Relaxed structures from a DFT study of HCl adsorbed on Si-terminated tetragonal MoSi2(112) precovered with 14.5 O per nm²

They can include metastable forms and reference structures, such as a clean host or a free molecule. Learned potentials proposed many of the starting structures, and made any amorphous part.

A slab (ClHMo24O18Si60), relaxed in rev-vdW-DF2 with the first 48 atoms held:
104
Lattice="12.8556 0 0 -3.222 9.6417 0 0 0 25" pbc="T T F"
Si 3.178 3.18 6
Si 9.606 3.18 6
Si -0.039 6.394 6
Si 6.389 6.394 6
Si 3.172 9.608 6
Si 9.6 9.608 6
Si 5.609 2.397 6.673
Si 12.036 2.397 6.673
Si 2.392 5.611 6.673
Si 8.82 5.611 6.673
Si -0.825 8.825 6.673
Si 5.603 8.825 6.673
Mo 1.581 1.583 7.321
Mo 8.009 1.583 7.321
Mo 4.793 4.797 7.321
Mo 11.22 4.797 7.321
Mo 1.576 8.011 7.321
Mo 8.004 8.011 7.321
Si 3.982 0.769 7.968
Si 10.41 0.769 7.968
Si 0.765 3.983 7.968
Si 7.193 3.983 7.968
Si 3.977 7.197 7.968
Si 10.404 7.197 7.968
Si 3.196 3.199 8.641
Si 9.624 3.199 8.641
Si -0.02 6.413 8.641
Si 6.407 6.413 8.641
Si 3.191 9.627 8.641
Si 9.619 9.627 8.641
Mo 5.597 2.385 9.289
Mo 12.024 2.385 9.289
Mo 2.38 5.599 9.289
Mo 8.808 5.599 9.289
Mo -0.836 8.813 9.289
Mo 5.591 8.813 9.289
Si 1.57 1.571 9.937
Si 7.997 1.571 9.937
Si 4.781 4.785 9.937
Si 11.209 4.785 9.937
Si 1.564 7.999 9.937
Si 7.992 7.999 9.937
Si 4 0.787 10.609
Si 10.428 0.787 10.609
Si 0.784 4.001 10.609
Si 7.212 4.001 10.609
Si 3.995 7.215 10.609
Si 10.423 7.215 10.609
Mo 3.201 3.208 11.179
Mo -0.033 6.433 11.183
Mo 6.372 6.42 11.202
Mo 3.207 9.617 11.234
Mo 9.636 9.612 11.176
Mo 9.627 3.181 11.347
Si -0.756 2.314 11.957
Si 5.573 2.407 12.007
Si 2.378 5.577 11.956
Si 8.723 5.633 11.996
Si 5.618 8.732 12.089
Si -0.826 8.818 12.183
Si 8.17 1.425 12.494
Si 1.718 1.681 12.501
Si -1.558 4.899 12.516
Si 4.819 4.91 12.538
Si 8.097 8.048 12.459
Si 1.594 8.13 12.561
Mo 0.777 3.989 13.07
Mo 10.368 7.21 13.125
Mo 10.61 0.67 13.188
Mo 4.054 0.826 13.21
Mo 7.121 4.029 13.205
Mo 3.845 7.232 13.259
Si 9.591 3.076 13.927
O 8.07 2.168 14.061
O 12.449 0.714 14.601
O 0.399 5.499 14.624
Si 2.1 5.779 14.559
Si -2.503 9.118 14.588
Si -0.278 2.422 14.73
O 8.866 4.337 14.725
Si 5.387 8.652 14.685
O 10.86 2.562 14.894
O 3.766 2.654 14.909
Si -0.982 6.471 14.998
O 5.403 7.017 15
O 6.649 9.545 15.013
Si 2.197 3.333 15.081
Si 5.418 3.262 15.091
Si 6.451 5.672 15.095
Si 9.327 5.95 15.053
O 3.843 9.092 15.058
Si 5.712 0.484 15.194
Si 0.193 9.095 15.396
O 1.858 0.053 15.637
O 6.12 1.962 15.825
O 2.611 4.79 15.819
O 7.843 6.325 15.751
O -0.038 7.531 15.835
O 0.896 2.647 15.935
O 10.712 5.776 16.01
O 5.576 4.613 16.065
O 1.464 9.519 16.363
H 3.574 5.88 17.363
Cl 3.668 7.035 17.954

A slab (ClHMo24O18Si60), relaxed in rev-vdW-DF2 with the first 48 atoms held:
104
Lattice="12.8556 0 0 -3.222 9.6417 0 0 0 25" pbc="T T F"
Si 3.178 3.18 6
Si 9.606 3.18 6
Si -0.039 6.394 6
Si 6.389 6.394 6
Si 3.172 9.608 6
Si 9.6 9.608 6
Si 5.609 2.397 6.673
Si 12.036 2.397 6.673
Si 2.392 5.611 6.673
Si 8.82 5.611 6.673
Si -0.825 8.825 6.673
Si 5.603 8.825 6.673
Mo 1.581 1.583 7.321
Mo 8.009 1.583 7.321
Mo 4.793 4.797 7.321
Mo 11.22 4.797 7.321
Mo 1.576 8.011 7.321
Mo 8.004 8.011 7.321
Si 3.982 0.769 7.968
Si 10.41 0.769 7.968
Si 0.765 3.983 7.968
Si 7.193 3.983 7.968
Si 3.977 7.197 7.968
Si 10.404 7.197 7.968
Si 3.196 3.199 8.641
Si 9.624 3.199 8.641
Si -0.02 6.413 8.641
Si 6.407 6.413 8.641
Si 3.191 9.627 8.641
Si 9.619 9.627 8.641
Mo 5.597 2.385 9.289
Mo 12.024 2.385 9.289
Mo 2.38 5.599 9.289
Mo 8.808 5.599 9.289
Mo -0.836 8.813 9.289
Mo 5.591 8.813 9.289
Si 1.57 1.571 9.937
Si 7.997 1.571 9.937
Si 4.781 4.785 9.937
Si 11.209 4.785 9.937
Si 1.564 7.999 9.937
Si 7.992 7.999 9.937
Si 4 0.787 10.609
Si 10.428 0.787 10.609
Si 0.784 4.001 10.609
Si 7.212 4.001 10.609
Si 3.995 7.215 10.609
Si 10.423 7.215 10.609
Mo 3.201 3.207 11.178
Mo -0.034 6.433 11.183
Mo 6.372 6.42 11.202
Mo 3.207 9.617 11.235
Mo 9.637 9.611 11.176
Mo 9.625 3.181 11.344
Si -0.753 2.314 11.955
Si 5.572 2.408 12.007
Si 2.377 5.575 11.958
Si 8.722 5.634 11.993
Si 5.619 8.732 12.091
Si -0.826 8.82 12.183
Si 8.169 1.424 12.492
Si 1.719 1.682 12.505
Si -1.559 4.894 12.513
Si 4.819 4.91 12.54
Si 8.096 8.05 12.462
Si 1.595 8.128 12.561
Mo 0.775 3.987 13.07
Mo 10.369 7.208 13.127
Mo 10.613 0.677 13.186
Mo 4.055 0.825 13.213
Mo 7.12 4.031 13.204
Mo 3.844 7.231 13.263
Si 9.583 3.074 13.918
O 8.062 2.17 14.057
O 12.451 0.708 14.6
O 0.399 5.495 14.623
Si 2.104 5.773 14.56
Si -2.5 9.116 14.591
Si -0.275 2.416 14.739
O 8.87 4.336 14.728
Si 5.387 8.648 14.682
O 10.853 2.537 14.863
O 3.771 2.651 14.907
Si 9.321 5.954 15.038
Si -0.975 6.474 14.983
O 5.395 7.016 15.025
O 6.648 9.542 15.007
Si 2.205 3.336 15.085
Si 5.419 3.26 15.1
Si 6.448 5.672 15.1
O 3.844 9.082 15.079
Si 5.715 0.481 15.197
Si 0.195 9.094 15.397
O 1.859 0.045 15.643
O 7.845 6.329 15.747
O 6.121 1.958 15.826
O 2.617 4.793 15.811
O -0.035 7.527 15.832
O 0.912 2.634 15.93
O 10.712 5.776 16.01
O 5.597 4.605 16.072
O 1.472 9.504 16.365
H 10.903 4.477 17.389
Cl 11.046 3.414 18.14

A slab (ClHMo24O18Si60), relaxed in rev-vdW-DF2 with the first 48 atoms held:
104
Lattice="12.8556 0 0 -3.222 9.6417 0 0 0 25" pbc="T T F"
Si 3.178 3.18 6
Si 9.606 3.18 6
Si -0.039 6.394 6
Si 6.389 6.394 6
Si 3.172 9.608 6
Si 9.6 9.608 6
Si 5.609 2.397 6.673
Si 12.036 2.397 6.673
Si 2.392 5.611 6.673
Si 8.82 5.611 6.673
Si -0.825 8.825 6.673
Si 5.603 8.825 6.673
Mo 1.581 1.583 7.321
Mo 8.009 1.583 7.321
Mo 4.793 4.797 7.321
Mo 11.22 4.797 7.321
Mo 1.576 8.011 7.321
Mo 8.004 8.011 7.321
Si 3.982 0.769 7.968
Si 10.41 0.769 7.968
Si 0.765 3.983 7.968
Si 7.193 3.983 7.968
Si 3.977 7.197 7.968
Si 10.404 7.197 7.968
Si 3.196 3.199 8.641
Si 9.624 3.199 8.641
Si -0.02 6.413 8.641
Si 6.407 6.413 8.641
Si 3.191 9.627 8.641
Si 9.619 9.627 8.641
Mo 5.597 2.385 9.289
Mo 12.024 2.385 9.289
Mo 2.38 5.599 9.289
Mo 8.808 5.599 9.289
Mo -0.836 8.813 9.289
Mo 5.591 8.813 9.289
Si 1.57 1.571 9.937
Si 7.997 1.571 9.937
Si 4.781 4.785 9.937
Si 11.209 4.785 9.937
Si 1.564 7.999 9.937
Si 7.992 7.999 9.937
Si 4 0.787 10.609
Si 10.428 0.787 10.609
Si 0.784 4.001 10.609
Si 7.212 4.001 10.609
Si 3.995 7.215 10.609
Si 10.423 7.215 10.609
Mo 3.202 3.206 11.178
Mo -0.033 6.433 11.182
Mo 6.371 6.421 11.203
Mo 3.207 9.617 11.234
Mo 9.636 9.612 11.176
Mo 9.627 3.181 11.347
Si -0.755 2.314 11.958
Si 5.576 2.412 12.008
Si 2.377 5.572 11.957
Si 8.724 5.634 11.995
Si 5.614 8.734 12.09
Si -0.828 8.822 12.185
Si 8.168 1.429 12.493
Si 1.719 1.681 12.508
Si -1.557 4.898 12.516
Si 4.819 4.91 12.542
Si 8.095 8.05 12.459
Si 1.595 8.125 12.555
Mo 0.776 3.985 13.071
Mo 10.368 7.211 13.122
Mo 10.606 0.673 13.185
Mo 4.057 0.826 13.206
Mo 7.122 4.036 13.204
Mo 3.842 7.228 13.262
Si 9.586 3.081 13.925
O 8.065 2.171 14.06
O 12.435 0.711 14.601
O 0.397 5.496 14.62
Si 2.102 5.768 14.56
Si -2.52 9.113 14.591
Si -0.286 2.42 14.728
O 8.864 4.342 14.727
Si 5.374 8.653 14.681
O 10.852 2.564 14.892
O 3.768 2.66 14.882
Si -0.977 6.475 14.99
O 5.394 7.023 15.025
O 6.635 9.549 15.006
Si 2.197 3.333 15.113
Si 5.41 3.272 15.103
Si 6.452 5.681 15.099
Si 9.33 5.956 15.052
O 3.834 9.087 15.095
Si 5.711 0.494 15.18
Si 0.176 9.11 15.369
O 1.839 0.047 15.641
O 7.848 6.338 15.746
O 6.117 1.966 15.825
O 2.61 4.796 15.821
O -0.023 7.541 15.813
O 0.873 2.651 15.938
O 10.716 5.786 16.007
O 5.599 4.616 16.072
O 1.441 9.548 16.363
H 4.113 1.281 17.767
Cl 3.482 2.315 18.247

A slab (ClHMo24O18Si60), relaxed in rev-vdW-DF2 with the first 48 atoms held:
104
Lattice="12.8556 0 0 -3.222 9.6417 0 0 0 25" pbc="T T F"
Si 3.178 3.18 6
Si 9.606 3.18 6
Si -0.039 6.394 6
Si 6.389 6.394 6
Si 3.172 9.608 6
Si 9.6 9.608 6
Si 5.609 2.397 6.673
Si 12.036 2.397 6.673
Si 2.392 5.611 6.673
Si 8.82 5.611 6.673
Si -0.825 8.825 6.673
Si 5.603 8.825 6.673
Mo 1.581 1.583 7.321
Mo 8.009 1.583 7.321
Mo 4.793 4.797 7.321
Mo 11.22 4.797 7.321
Mo 1.576 8.011 7.321
Mo 8.004 8.011 7.321
Si 3.982 0.769 7.968
Si 10.41 0.769 7.968
Si 0.765 3.983 7.968
Si 7.193 3.983 7.968
Si 3.977 7.197 7.968
Si 10.404 7.197 7.968
Si 3.196 3.199 8.641
Si 9.624 3.199 8.641
Si -0.02 6.413 8.641
Si 6.407 6.413 8.641
Si 3.191 9.627 8.641
Si 9.619 9.627 8.641
Mo 5.597 2.385 9.289
Mo 12.024 2.385 9.289
Mo 2.38 5.599 9.289
Mo 8.808 5.599 9.289
Mo -0.836 8.813 9.289
Mo 5.591 8.813 9.289
Si 1.57 1.571 9.937
Si 7.997 1.571 9.937
Si 4.781 4.785 9.937
Si 11.209 4.785 9.937
Si 1.564 7.999 9.937
Si 7.992 7.999 9.937
Si 4 0.787 10.609
Si 10.428 0.787 10.609
Si 0.784 4.001 10.609
Si 7.212 4.001 10.609
Si 3.995 7.215 10.609
Si 10.423 7.215 10.609
Mo 3.201 3.207 11.178
Mo -0.033 6.433 11.182
Mo 6.372 6.42 11.202
Mo 3.207 9.617 11.235
Mo 9.636 9.613 11.176
Mo 9.627 3.18 11.347
Si -0.757 2.314 11.955
Si 5.573 2.406 12.007
Si 2.379 5.575 11.957
Si 8.723 5.633 11.996
Si 5.619 8.733 12.087
Si -0.824 8.819 12.18
Si 8.17 1.425 12.494
Si 1.716 1.682 12.501
Si -1.559 4.899 12.515
Si 4.82 4.909 12.54
Si 8.097 8.047 12.459
Si 1.594 8.13 12.562
Mo 0.775 3.988 13.07
Mo 10.369 7.211 13.124
Mo 10.61 0.669 13.187
Mo 4.053 0.828 13.213
Mo 7.121 4.029 13.204
Mo 3.844 7.232 13.26
Si 9.588 3.076 13.925
O 8.068 2.168 14.061
O 12.454 0.718 14.602
O 0.397 5.505 14.619
Si 2.1 5.783 14.557
Si -2.494 9.125 14.582
Si -0.284 2.427 14.723
O 8.863 4.338 14.723
Si 5.397 8.648 14.67
O 10.856 2.562 14.895
O 3.767 2.655 14.889
Si -0.986 6.471 14.997
O 5.399 7.017 15.018
O 6.658 9.538 15.011
Si 2.203 3.342 15.084
Si 5.413 3.26 15.101
Si 6.45 5.671 15.099
Si 9.326 5.951 15.05
O 3.855 9.088 15.062
Si 5.72 0.478 15.189
Si 0.202 9.091 15.405
O 1.867 0.063 15.632
O 7.844 6.328 15.749
O 6.115 1.956 15.824
O 2.614 4.799 15.806
O -0.05 7.53 15.844
O 0.883 2.658 15.944
O 10.709 5.771 16.007
O 5.594 4.606 16.071
O 1.496 9.476 16.357
H 1.735 2.171 17.797
Cl 2.899 2.137 18.375
